Relaxed structures: Fm-3m CaF2(111) on Pmn21 Ag3PS4(010)

4 cells of CaF2(111) on 1 of Ag3PS4(010), with [1-21] along [001]; the film is strained by −1.5% and −2.4% in the plane and +2.1% along its normal. The learned potential PET-MAD placed the film on the substrate, for up to three pairs of terminations. DFT then relaxed up to 6 Å on each side of the interface, with the rest of the substrate held and the rest of the film rigid, and the same atoms of each slab alone.

The interface (24 Ag, 24 Ca, 48 F, 8 P and 32 S atoms), relaxed in r2SCAN+rVV10:
136
Lattice="6.4887 0 0 0 7.5571 0 0 0 60.48" pbc="T T F"
S 6.057 2.116 7.557
S 6.057 5.45 7.564
Ag 3.854 1.743 8.535
Ag 3.85 5.804 8.546
P 0.174 3.782 8.6
S 2.227 3.775 8.6
Ag 6.319 0.006 9.018
S 2.489 0 9.609
S 5.776 3.778 10.493
Ag 3.12 3.776 10.995
S 5.467 7.554 11.432
P 3.419 0 11.454
Ag 0.328 2.185 12.106
Ag 0.328 5.371 12.106
S 2.776 1.675 12.463
S 2.776 5.882 12.463
S 6.021 2.103 14.592
S 6.021 5.454 14.592
Ag 3.581 1.687 14.91
Ag 3.581 5.87 14.91
P 0.167 3.778 15.616
S 2.207 3.778 15.634
Ag 6.468 0 15.952
S 2.545 0 16.432
S 5.789 3.778 17.478
Ag 3.223 3.778 17.958
P 3.411 0 18.294
S 5.451 0 18.276
Ag 0.337 2.092 19
Ag 0.337 5.465 19
S 2.776 1.675 19.318
S 2.776 5.882 19.318
S 6.021 2.103 21.447
S 6.021 5.454 21.447
Ag 3.581 1.687 21.765
Ag 3.581 5.87 21.765
P 0.167 3.778 22.471
S 2.207 3.778 22.489
Ag 6.468 0 22.807
S 2.545 0 23.286
S 5.789 3.778 24.333
Ag 3.223 3.778 24.812
P 3.411 0 25.148
S 5.451 0 25.131
Ag 0.337 2.092 25.855
Ag 0.337 5.465 25.855
S 2.776 1.675 26.173
S 2.776 5.882 26.173
S 6.021 2.103 28.301
S 6.021 5.454 28.301
Ag 3.589 1.612 28.635
Ag 3.588 5.937 28.636
P 0.171 3.779 29.318
S 2.214 3.777 29.262
Ag 6.379 0.001 29.726
S 2.523 7.555 30.188
S 5.747 3.778 31.173
Ag 3.121 3.78 31.605
P 3.388 0 32.072
S 5.454 7.554 32.109
Ag 0.469 2.044 32.461
Ag 0.472 5.503 32.464
S 2.827 1.726 33.04
S 2.827 5.832 33.043
F 0.21 1.919 35.151
F 0.21 5.634 35.151
F 3.486 3.777 35.304
F 3.518 7.555 35.452
Ca 2.417 1.886 36.08
Ca 5.636 3.776 36.108
Ca 2.417 5.667 36.08
Ca 5.652 7.555 36.084
F 4.608 1.905 36.922
F 1.304 3.776 36.892
F 4.608 5.648 36.922
F 1.286 7.555 36.88
F 2.396 1.884 38.44
F 2.396 5.669 38.44
F 5.646 3.777 38.476
F 5.638 7.555 38.459
Ca 4.563 1.886 39.273
Ca 1.319 3.776 39.269
Ca 4.563 5.667 39.273
Ca 1.315 7.555 39.265
F 0.244 1.885 40.085
F 3.478 3.776 40.083
F 0.244 5.668 40.085
F 3.477 7.555 40.084
F 4.551 1.887 41.644
F 1.306 3.776 41.644
F 4.551 5.666 41.644
F 1.306 7.555 41.644
Ca 0.229 1.887 42.461
Ca 3.473 3.776 42.461
Ca 0.229 5.666 42.461
Ca 3.473 7.555 42.461
F 2.395 1.885 43.278
F 5.639 3.775 43.278
F 2.395 5.664 43.278
F 5.639 7.553 43.278
F 0.225 1.887 44.845
F 3.469 3.776 44.845
F 0.225 5.666 44.845
F 3.469 7.555 44.845
Ca 2.392 1.887 45.662
Ca 5.636 3.776 45.662
Ca 2.392 5.666 45.662
Ca 5.636 7.555 45.662
F 4.558 1.885 46.478
F 1.314 3.775 46.478
F 4.558 5.664 46.478
F 1.314 7.553 46.478
F 2.383 1.884 48.045
F 5.628 3.774 48.045
F 2.383 5.663 48.045
F 5.628 7.552 48.045
Ca 4.546 1.885 48.868
Ca 1.302 3.775 48.868
Ca 4.546 5.664 48.868
Ca 1.302 7.553 48.868
F 0.226 1.884 49.684
F 3.47 3.773 49.684
F 0.226 5.662 49.684
F 3.47 7.551 49.684
F 4.544 1.883 51.227
F 1.3 3.772 51.227
F 4.544 5.661 51.227
F 1.3 7.55 51.227
Ca 0.22 1.881 52.051
Ca 3.464 3.771 52.051
Ca 0.22 5.66 52.051
Ca 3.464 7.549 52.051
F 2.384 1.882 52.899
F 5.628 3.772 52.899
F 2.384 5.661 52.899
F 5.628 7.55 52.899

The strained slab of Fm-3m CaF2(111) alone (24 Ca and 48 F atoms), relaxed in r2SCAN+rVV10:
72
Lattice="6.4887 0 0 0 7.5571 0 0 0 30.72" pbc="T T F"
F 0.234 1.886 6.548
F 3.478 3.776 6.547
F 0.233 5.665 6.548
F 3.478 7.554 6.547
Ca 2.397 1.887 7.384
Ca 5.641 3.775 7.384
Ca 2.397 5.665 7.383
Ca 5.641 7.554 7.384
F 4.562 1.886 8.203
F 1.318 3.776 8.203
F 4.562 5.665 8.203
F 1.318 7.554 8.203
F 2.388 1.887 9.744
F 5.632 3.775 9.744
F 2.388 5.665 9.745
F 5.632 7.554 9.744
Ca 4.553 1.886 10.565
Ca 1.308 3.776 10.565
Ca 4.552 5.665 10.565
Ca 1.308 7.554 10.565
F 0.229 1.886 11.378
F 3.474 3.776 11.379
F 0.229 5.665 11.379
F 3.474 7.554 11.379
F 4.543 1.886 12.941
F 1.298 3.776 12.941
F 4.543 5.665 12.941
F 1.298 7.554 12.941
Ca 0.221 1.886 13.758
Ca 3.465 3.776 13.758
Ca 0.221 5.665 13.758
Ca 3.465 7.554 13.758
F 2.387 1.884 14.574
F 5.631 3.774 14.574
F 2.387 5.663 14.574
F 5.631 7.552 14.574
F 0.217 1.886 16.141
F 3.461 3.776 16.141
F 0.217 5.665 16.141
F 3.461 7.554 16.141
Ca 2.384 1.886 16.958
Ca 5.628 3.776 16.958
Ca 2.384 5.665 16.958
Ca 5.628 7.554 16.958
F 4.55 1.884 17.775
F 1.305 3.774 17.775
F 4.55 5.663 17.775
F 1.305 7.552 17.775
F 2.375 1.884 19.341
F 5.619 3.773 19.341
F 2.375 5.662 19.341
F 5.619 7.551 19.341
Ca 4.538 1.885 20.165
Ca 1.294 3.774 20.165
Ca 4.538 5.663 20.165
Ca 1.294 7.552 20.165
F 0.218 1.883 20.98
F 3.462 3.772 20.98
F 0.218 5.661 20.98
F 3.462 7.551 20.98
F 4.536 1.882 22.523
F 1.292 3.771 22.523
F 4.536 5.66 22.523
F 1.292 7.55 22.523
Ca 0.212 1.881 23.348
Ca 3.456 3.77 23.348
Ca 0.212 5.659 23.348
Ca 3.456 7.548 23.348
F 2.376 1.882 24.195
F 5.62 3.771 24.195
F 2.376 5.66 24.195
F 5.62 7.55 24.195
